Relaxed structures: R-3c InF3(0001) on R-3c IrF3(0001)

2 cells of InF3(0001) on 2 of IrF3(0001), with [11-20] along [1-210]; the film is strained by −3.8% and −3.8% in the plane and +4.1% along its normal. The learned potential PET-MAD placed the film on the substrate, for up to three pairs of terminations. DFT then relaxed up to 6 Å on each side of the interface, with the rest of the substrate held and the rest of the film rigid, and the same atoms of each slab alone.

The interface (96 F, 16 In and 16 Ir atoms), relaxed in r2SCAN+rVV10:
128
Lattice="4.8882 0 0 0 8.4665 0 0 0 50.4" pbc="T T F"
F 3.887 3.085 6.741
F 3.041 5.854 6.819
Ir 4.754 4.928 6.979
F 1.517 3.816 7.104
F 0.719 6.734 7.16
F 3.094 8.405 7.157
F 0.977 1.347 7.343
Ir 0.244 2.783 8.288
Ir 2.38 7.048 8.264
F 4.108 1.48 9.418
F 4.062 7.103 9.392
F 1.608 5.569 9.469
F 1.693 2.677 9.632
F 4.16 4.165 9.593
F 1.685 8.415 9.553
Ir 4.886 0.01 10.623
Ir 2.465 4.212 10.669
F 0.789 1.455 11.798
F 3.309 2.822 11.798
F 0.789 4.19 11.798
F 3.234 5.688 11.798
F 0.865 7.056 11.798
F 3.234 8.423 11.798
Ir 2.444 1.411 12.932
Ir 0 5.644 12.932
F 1.579 0 14.065
F 4.099 1.367 14.065
F 1.655 2.866 14.065
F 4.023 4.233 14.065
F 1.655 5.601 14.065
F 4.099 7.099 14.065
Ir 0 2.822 15.199
Ir 2.444 7.056 15.199
F 3.234 0.044 16.333
F 0.865 1.411 16.333
F 3.234 2.778 16.333
F 0.789 4.277 16.333
F 3.309 5.644 16.333
F 0.789 7.012 16.333
Ir 0 0 17.466
Ir 2.444 4.233 17.466
F 4.093 1.443 18.615
F 1.589 2.825 18.618
F 4.099 4.188 18.599
F 1.656 5.691 18.602
F 4.024 7.053 18.599
F 1.648 8.434 18.617
Ir 0.001 5.642 19.736
Ir 2.444 1.412 19.763
F 0.8 1.4 20.923
F 3.238 2.867 20.902
F 0.865 4.245 20.886
F 3.227 5.578 20.859
F 0.793 7.087 20.884
F 3.299 8.451 20.896
Ir 4.885 2.863 22.048
Ir 2.45 7.015 22.016
F 4.056 1.475 23.226
F 1.636 2.811 23.223
F 4.077 4.295 23.208
F 1.59 5.628 23.201
F 4.069 6.998 23.189
F 1.699 8.43 23.22
Ir 2.446 4.242 24.383
In 4.886 8.459 24.408
F 3.213 2.857 25.622
F 0.866 4.293 25.622
F 3.288 5.587 25.619
F 0.808 1.418 25.668
F 0.79 7.039 25.688
F 3.246 8.451 25.672
In 4.886 2.871 26.879
In 2.447 7.006 26.914
F 4.065 1.453 28.16
F 1.61 2.829 28.184
F 4.059 4.267 28.154
F 1.644 5.609 28.205
F 4.086 7.054 28.175
F 1.642 8.432 28.197
In 2.441 1.41 29.444
In 4.887 5.645 29.461
F 0.826 1.406 30.744
F 3.244 2.828 30.735
F 0.817 4.229 30.724
F 3.27 5.639 30.744
F 0.8 7.061 30.735
F 3.261 8.463 30.724
In 2.437 4.231 32.022
In 4.881 8.464 32.022
F 1.628 0 33.302
F 4.08 1.399 33.316
F 1.61 2.825 33.303
F 4.072 4.233 33.302
F 1.636 5.633 33.316
F 4.054 7.059 33.303
In 4.883 2.826 34.594
In 2.439 7.059 34.594
F 3.244 0.006 35.88
F 0.817 1.407 35.869
F 3.27 2.817 35.889
F 0.8 4.239 35.88
F 3.261 5.641 35.869
F 0.826 7.051 35.889
In 2.437 1.409 37.167
In 4.881 5.642 37.167
F 1.61 0.003 38.448
F 4.072 1.411 38.447
F 4.054 4.236 38.448
F 1.628 5.644 38.447
F 1.636 2.811 38.461
F 4.08 7.044 38.461
In 2.408 4.24 39.703
In 0.011 0.002 39.756
F 0.977 6.905 40.725
F 0.921 1.529 40.832
F 3.218 0.034 41.002
F 0.793 4.284 40.998
F 3.278 5.555 41.119
F 3.252 2.918 41.156
In 2.27 1.27 42.489
In 2.009 6.603 42.537
In 4.438 3.945 42.669
F 0.782 8.343 42.811
F 1.236 2.894 43.272
F 0.367 5.703 43.374
F 3.104 8.008 43.539
F 3.738 2.204 43.585
F 2.853 4.96 43.554

The strained slab of R-3c InF3(0001) alone (48 F and 16 In atoms), relaxed in r2SCAN+rVV10:
64
Lattice="4.8882 0 0 0 8.4665 0 0 0 32" pbc="T T F"
F 1.286 4.833 6.995
F 0.421 2.103 7.068
F 0.723 7.529 7.116
F 2.829 1.359 7.236
F 3.689 4.181 7.344
F 3.264 7.174 7.761
In 2.015 3.118 7.923
In 4.472 0.46 8.067
In 4.747 5.788 8.112
F 0.832 4.154 9.445
F 0.851 1.495 9.493
F 3.25 2.763 9.599
F 0.785 7.011 9.622
F 3.385 5.53 9.762
F 3.424 0.152 9.865
In 2.475 7.056 10.841
In 4.87 2.82 10.888
F 4.079 1.405 12.139
F 1.635 5.639 12.139
F 1.651 0.004 12.15
F 1.626 2.815 12.16
F 4.096 4.237 12.15
F 4.07 7.048 12.16
In 2.458 1.407 13.437
In 0.014 5.64 13.437
F 3.285 0.001 14.718
F 0.823 1.409 14.717
F 3.259 2.809 14.731
F 0.841 4.234 14.718
F 3.268 5.642 14.717
F 0.815 7.042 14.731
In 0.013 0.002 16.009
In 2.457 4.235 16.009
F 4.096 1.415 17.295
F 1.635 2.817 17.284
F 4.07 4.226 17.305
F 1.651 5.648 17.295
F 4.079 7.05 17.284
F 1.626 8.46 17.305
In 0.014 2.818 18.582
In 2.458 7.051 18.582
F 0.841 1.412 19.863
F 3.268 2.82 19.862
F 0.815 4.22 19.876
F 3.285 5.645 19.863
F 0.823 7.053 19.862
F 3.259 8.453 19.876
In 2.487 1.416 21.118
In 4.884 5.644 21.171
F 3.919 4.081 22.14
F 3.974 7.171 22.247
F 4.102 1.459 22.413
F 1.677 5.676 22.417
F 1.617 2.731 22.534
F 1.643 0.093 22.572
In 2.625 6.913 23.904
In 2.886 3.779 23.952
In 0.457 1.121 24.084
F 4.114 5.519 24.226
F 3.66 0.07 24.687
F 4.528 2.879 24.79
F 2.043 2.136 24.969
F 1.791 5.184 24.954
F 1.157 7.846 25

The interface (96 F, 16 In and 16 Ir atoms), relaxed in r2SCAN+rVV10:
128
Lattice="4.8882 0 0 0 8.4665 0 0 0 50.4" pbc="T T F"
F 0.985 0.244 6.727
F 1.839 3.008 6.856
Ir 0.125 2.086 6.984
F 3.359 0.984 7.095
F 4.171 3.898 7.175
F 1.792 5.57 7.175
F 3.893 6.98 7.36
Ir 2.514 4.221 8.281
Ir 4.641 8.421 8.285
F 0.835 4.272 9.404
F 0.78 7.122 9.424
F 3.284 2.744 9.476
F 0.733 1.344 9.591
F 3.208 5.597 9.562
F 3.212 8.319 9.647
Ir 0.009 5.655 10.632
Ir 2.426 1.391 10.68
F 1.579 0 11.81
F 4.099 1.367 11.81
F 1.655 2.866 11.81
F 4.023 4.233 11.81
F 1.655 5.601 11.81
F 4.099 7.099 11.81
Ir 0 2.822 12.944
Ir 2.444 7.056 12.944
F 3.234 0.044 14.078
F 0.865 1.411 14.078
F 3.234 2.778 14.078
F 0.789 4.277 14.078
F 3.309 5.644 14.078
F 0.789 7.012 14.078
Ir 0 0 15.211
Ir 2.444 4.233 15.211
F 4.099 1.455 16.345
F 1.579 2.822 16.345
F 4.099 4.19 16.345
F 1.655 5.688 16.345
F 4.023 7.056 16.345
F 1.655 8.423 16.345
Ir 2.444 1.411 17.479
Ir 0 5.644 17.479
F 3.299 0.003 18.63
F 0.789 1.365 18.612
F 3.233 2.868 18.613
F 0.865 4.232 18.611
F 3.24 5.612 18.629
F 0.796 7.087 18.628
Ir 0.001 2.82 19.748
Ir 2.445 7.058 19.776
F 1.652 0.046 20.915
F 4.024 1.423 20.9
F 1.662 2.757 20.873
F 4.096 4.264 20.897
F 1.591 5.63 20.909
F 4.089 7.045 20.936
Ir 2.44 4.193 22.029
Ir 0.004 0.041 22.061
F 0.813 1.473 23.221
F 3.3 2.806 23.214
F 0.822 4.176 23.202
F 3.191 5.608 23.234
F 0.835 7.119 23.238
F 3.255 8.455 23.237
Ir 2.445 1.42 24.396
In 0.005 5.636 24.422
F 1.677 0.035 25.634
F 4.026 1.471 25.634
F 1.604 2.766 25.631
F 4.101 4.218 25.701
F 1.645 5.628 25.685
F 4.085 7.063 25.682
In 0.005 0.05 26.892
In 2.445 4.185 26.927
F 3.282 0.008 28.197
F 0.833 1.446 28.167
F 3.248 2.788 28.218
F 0.807 4.234 28.189
F 3.251 5.611 28.21
F 0.826 7.099 28.173
In 0.005 2.824 29.474
In 2.451 7.055 29.457
F 1.648 0.006 30.748
F 4.075 1.408 30.737
F 4.092 4.24 30.748
F 1.631 5.641 30.737
F 1.622 2.818 30.758
F 4.066 7.051 30.758
In 2.455 1.41 32.035
In 0.011 5.643 32.035
F 3.282 0.004 33.316
F 0.82 1.411 33.315
F 3.256 2.811 33.329
F 0.838 4.237 33.316
F 3.264 5.645 33.315
F 0.812 7.045 33.329
In 0.009 0.005 34.607
In 2.453 4.238 34.607
F 4.092 1.417 35.893
F 1.631 2.819 35.882
F 4.066 4.229 35.903
F 1.648 5.651 35.893
F 4.075 7.052 35.882
F 1.622 8.462 35.903
In 0.011 2.821 37.18
In 2.455 7.054 37.18
F 0.838 1.415 38.461
F 3.264 2.822 38.46
F 0.812 4.222 38.474
F 3.282 5.648 38.461
F 0.82 7.056 38.46
F 3.256 8.456 38.474
In 2.484 1.419 39.716
In 4.88 5.647 39.769
F 3.916 4.084 40.738
F 3.971 7.174 40.845
F 4.099 1.462 41.011
F 1.674 5.679 41.015
F 1.614 2.734 41.132
F 1.64 0.096 41.169
In 2.883 3.781 42.55
In 2.622 6.916 42.502
In 0.454 1.124 42.682
F 4.11 5.522 42.824
F 3.656 0.072 43.285
F 4.525 2.882 43.387
F 2.039 2.139 43.567
F 1.788 5.187 43.552
F 1.154 7.849 43.598
